Relaxed structures: P63/mmc Ru(0001) on Pnnm CrB4(001)

4 cells of Ru(0001) on 1 of CrB4(001), with [1-100] along [100]; the film is strained by +1.0% and +0.7% in the plane and −0.2% along its normal. The learned potential PET-MAD placed the film on the substrate, for up to three pairs of terminations. DFT then relaxed up to 6 Å on each side of the interface, with the rest of the substrate held and the rest of the film rigid, and the same atoms of each slab alone.

The interface (28 B, 7 Cr and 24 Ru atoms), relaxed in r2SCAN+rVV10:
59
Lattice="4.7061 0 0 0 5.4516 0 0 0 34.56" pbc="T T F"
Cr 0.002 0 6.937
B 3.712 1.749 6.915
B 1.001 3.704 6.911
B 0.652 2.087 6.99
B 4.056 3.367 6.992
B 3.082 0.711 8.156
B 1.283 0.981 8.19
Cr 2.355 2.726 8.244
B 3.425 4.471 8.19
B 1.622 4.74 8.162
B 3.628 1.735 9.636
B 0.756 2.022 9.636
B 3.95 3.431 9.636
B 1.079 3.717 9.636
Cr 0.001 0.001 9.65
B 3.121 0.717 11.043
B 1.292 0.982 11.043
Cr 2.353 2.726 11.043
B 3.414 4.47 11.043
B 1.585 4.734 11.043
Cr 0.002 0 12.453
B 3.633 1.736 12.472
B 0.771 2.008 12.465
B 3.937 3.443 12.463
B 1.074 3.714 12.473
B 3.103 0.703 13.916
B 1.279 0.993 13.895
Cr 2.359 2.725 13.888
B 3.429 4.458 13.896
B 1.609 4.746 13.91
B 3.996 3.403 15.235
Cr 0.015 5.451 15.189
B 3.589 1.704 15.332
B 0.704 2.043 15.252
B 1.097 3.739 15.326
Ru 2.339 2.731 16.808
Ru 2.301 0.002 17.093
Ru 4.662 1.34 17.278
Ru 4.663 4.109 17.279
Ru 3.036 1.37 19.239
Ru 3.035 4.081 19.217
Ru 0.776 0.006 19.285
Ru 0.768 2.73 19.304
Ru 2.32 0.002 21.378
Ru 4.646 1.363 21.362
Ru 2.317 2.731 21.371
Ru 4.647 4.098 21.363
Ru 0.724 0.004 23.494
Ru 3.077 1.367 23.494
Ru 0.724 2.73 23.494
Ru 3.077 4.093 23.494
Ru 2.293 0.005 25.638
Ru 4.646 1.367 25.638
Ru 2.293 2.73 25.638
Ru 4.646 4.093 25.638
Ru 0.724 0.005 27.682
Ru 3.077 1.368 27.682
Ru 0.724 2.731 27.682
Ru 3.077 4.094 27.682

The slab of Pnnm CrB4(001) alone (28 B and 7 Cr atoms), relaxed in r2SCAN+rVV10:
35
Lattice="4.7061 0 0 0 5.4516 0 0 0 21.6" pbc="T T F"
Cr 0.002 0 6.691
B 3.712 1.749 6.669
B 0.652 2.087 6.744
B 4.056 3.367 6.746
B 1.001 3.704 6.665
B 3.082 0.711 7.91
B 1.283 0.981 7.944
B 3.425 4.471 7.944
B 1.622 4.74 7.916
Cr 2.355 2.726 7.997
Cr 0.001 0.001 9.404
B 3.628 1.735 9.39
B 0.756 2.022 9.389
B 3.95 3.431 9.39
B 1.079 3.717 9.39
B 3.121 0.717 10.797
B 1.292 0.982 10.797
Cr 2.353 2.726 10.797
B 3.414 4.47 10.797
B 1.585 4.734 10.797
Cr 0.001 0 12.185
B 3.631 1.732 12.219
B 0.764 2.011 12.214
B 3.943 3.44 12.213
B 1.077 3.719 12.22
B 3.079 0.69 13.691
B 1.282 0.978 13.653
Cr 2.354 2.725 13.655
B 3.426 4.473 13.653
B 1.629 4.761 13.691
Cr 0.001 0 14.888
B 0.639 2.112 14.862
B 4.07 3.339 14.862
B 3.714 1.728 14.974
B 0.994 3.724 14.975

The strained slab of P63/mmc Ru(0001) alone (24 Ru atoms), relaxed in r2SCAN+rVV10:
24
Lattice="4.7061 0 0 0 5.4516 0 0 0 24" pbc="T T F"
Ru 2.318 0.002 6.771
Ru 4.671 1.365 6.771
Ru 2.318 2.727 6.771
Ru 4.671 4.09 6.771
Ru 0.746 0.002 8.802
Ru 3.099 1.365 8.802
Ru 0.746 2.727 8.802
Ru 3.099 4.09 8.802
Ru 2.325 0.002 10.921
Ru 4.678 1.365 10.921
Ru 2.325 2.727 10.921
Ru 4.678 4.09 10.921
Ru 0.75 0.002 13.053
Ru 3.103 1.365 13.053
Ru 0.75 2.728 13.053
Ru 3.103 4.09 13.053
Ru 2.318 0.003 15.197
Ru 4.672 1.365 15.197
Ru 2.318 2.728 15.197
Ru 4.672 4.091 15.197
Ru 0.749 0.003 17.241
Ru 3.103 1.366 17.241
Ru 0.749 2.729 17.241
Ru 3.103 4.092 17.241
